Relaxed surfaces of Sc2Ni6B (Fm-3m)

Miller indices refer to the conventional cell with roughly a = 7.6 Å. A slab's termination, or an adsorbate's site, needn't be the most stable one. Unless it was free, the lattice is the bulk crystal's, which may come from another functional.

A (111) slab (3 B, 18 Ni and 6 Sc atoms), relaxed in r2SCAN:
27
Lattice="5.3114 0 0 -2.6557 4.5998 0 0 0 25.8399" pbc="T T F"
Sc 2.656 1.533 7.372
Ni 0 1.628 7.553
Ni -1.246 3.786 7.553
Ni 1.246 3.786 7.553
B 0 0 8.592
Ni 1.406 0.812 9.723
Ni 3.905 0.812 9.723
Ni 2.656 2.976 9.723
Sc 0 3.067 9.655
Sc 0 0 11.821
Ni 2.656 0.073 11.804
Ni 1.391 2.264 11.804
Ni 3.921 2.264 11.804
B 0 3.067 12.92
Ni 0 1.461 14.036
Sc 2.656 1.533 14.019
Ni -1.391 3.869 14.036
Ni 1.391 3.869 14.036
Ni 1.249 0.721 16.117
Ni 4.062 0.721 16.117
Ni 2.656 3.157 16.117
Sc 0 3.067 16.185
B 2.656 1.533 17.248
Ni -1.246 2.347 18.287
Ni 1.246 2.347 18.287
Ni 0 4.505 18.287
Sc 0 0 18.468

A (100) slab (3 B, 18 Ni and 6 Sc atoms, net moment 0.3 μB), relaxed in r2SCAN with the first 9 atoms held:
27
Lattice="5.3114 0 0 0 5.3114 0 0 0 24.3742" pbc="T T F"
Ni 1.268 1.268 11.206
Ni 4.044 1.268 11.206
B 2.656 2.656 11.206
Ni 1.268 4.044 11.206
Ni 4.044 4.044 11.206
Ni 0 0 12.999
Sc 2.656 0 13.084
Sc 0 2.656 13.084
Ni 2.656 2.656 13.169
B 0 0 7.425
Ni 1.375 1.375 7.522
Ni 3.937 1.375 7.522
Ni 1.375 3.937 7.522
Ni 3.937 3.937 7.522
Sc 2.656 0 9.28
Sc 0 2.656 9.28
Ni 2.656 2.656 9.253
Ni 0 0 9.425
B 0 0 14.906
Ni 1.381 1.381 14.99
Ni 3.931 1.381 14.99
Ni 1.381 3.931 14.99
Ni 3.931 3.931 14.99
Ni 2.656 2.656 16.582
Ni 0 0 16.786
Sc 2.656 0 17.008
Sc 0 2.656 17.008

A (311) slab (5 B, 30 Ni and 10 Sc atoms), relaxed in r2SCAN:
45
Lattice="5.3114 0 0 -2.6557 8.8079 0 0 0 25.1427" pbc="T T F"
Sc 0.001 3.164 7.512
Ni -1.208 7.611 7.663
Ni 1.209 7.611 7.663
B 0 0.057 7.934
Ni 2.656 2.989 7.898
Sc 2.656 5.574 8.374
Ni 0 5.594 8.538
Ni 1.374 1.204 8.638
Ni 3.938 1.204 8.638
Ni 1.353 3.613 9.753
Ni 3.959 3.613 9.753
Sc 0 7.993 9.792
Ni 2.656 7.966 9.798
B 0 4.882 10.341
Sc 0 1.594 10.825
Ni 2.656 1.672 10.821
Ni -1.434 6.068 10.895
Ni 1.434 6.068 10.895
Sc 2.656 4.011 12.043
Ni -1.403 8.362 11.994
Ni 1.404 8.362 11.994
Ni 0 3.954 12.069
B 2.656 0.801 12.571
Ni 1.252 2.047 13.149
Ni 4.059 2.047 13.149
Sc 0 6.398 13.1
Ni 2.656 6.455 13.074
Ni -1.222 4.342 14.247
Ni 1.222 4.342 14.247
Sc 0 0.007 14.318
Ni 0 8.737 14.321
B 2.656 5.528 14.802
Ni 0 2.443 15.345
Sc 2.655 2.416 15.351
Ni -1.303 6.797 15.39
Ni 1.303 6.797 15.39
Ni 1.373 0.397 16.505
Ni 3.938 0.397 16.505
Ni 2.655 4.816 16.604
Sc 0 4.836 16.768
B 0 1.544 17.209
Ni 0 7.42 17.245
Ni 1.447 2.798 17.479
Ni 3.864 2.798 17.479
Sc 2.655 7.245 17.631

A (211) slab (7 B, 42 Ni and 14 Sc atoms), relaxed in r2SCAN:
63
Lattice="5.3114 0 0 0 13.0101 0 0 0 25.7022" pbc="T T F"
Ni 1.434 11.883 7.684
Ni 3.878 11.883 7.684
B 0 0.064 8.179
Sc 0 3.166 8.245
Sc 0 9.77 8.154
Ni 2.656 9.818 8.291
Ni 2.656 2.96 8.588
Ni 1.377 1.076 9.054
Ni 3.934 1.076 9.054
Ni 1.223 7.569 9.111
Ni 4.089 7.569 9.111
Sc 2.656 5.4 9.519
Ni 0 5.452 9.687
B 2.656 8.67 9.818
Sc 2.656 11.88 9.849
Ni 0 11.86 9.856
Ni 1.348 3.257 10.525
Ni 3.964 3.257 10.525
Ni 1.24 9.793 10.625
Ni 4.071 9.793 10.625
Sc 0 1.084 11.272
Ni 2.656 1.165 11.276
B 0 4.407 11.324
Sc 0 7.573 11.342
Ni 2.656 7.515 11.405
Ni 1.425 5.478 12.084
Ni 3.886 5.478 12.084
Ni 1.252 11.875 12.085
Ni 4.059 11.875 12.085
Sc 2.656 9.746 12.849
Ni 0 9.799 12.826
B 2.656 0 12.851
Ni 0 3.211 12.876
Sc 2.656 3.265 12.853
Ni 1.252 1.135 13.618
Ni 4.059 1.135 13.618
Ni 1.425 7.532 13.618
Ni 3.886 7.532 13.618
Ni 2.656 5.495 14.297
Sc 0 5.437 14.36
B 0 8.603 14.378
Ni 2.656 11.845 14.426
Sc 0 11.927 14.431
Ni 1.24 3.217 15.077
Ni 4.071 3.217 15.077
Ni 1.348 9.754 15.177
Ni 3.964 9.754 15.177
Ni 0 1.15 15.846
Sc 2.656 1.13 15.853
B 2.656 4.34 15.884
Ni 0 7.558 16.015
Sc 2.656 7.611 16.183
Ni 1.223 5.441 16.591
Ni 4.089 5.441 16.591
Ni 1.377 11.934 16.648
Ni 3.934 11.934 16.648
Ni 2.656 10.05 17.114
Ni 2.656 3.193 17.411
Sc 0 3.24 17.548
Sc 0 9.844 17.457
B 0 12.946 17.524
Ni 1.434 1.127 18.019
Ni 3.878 1.127 18.019
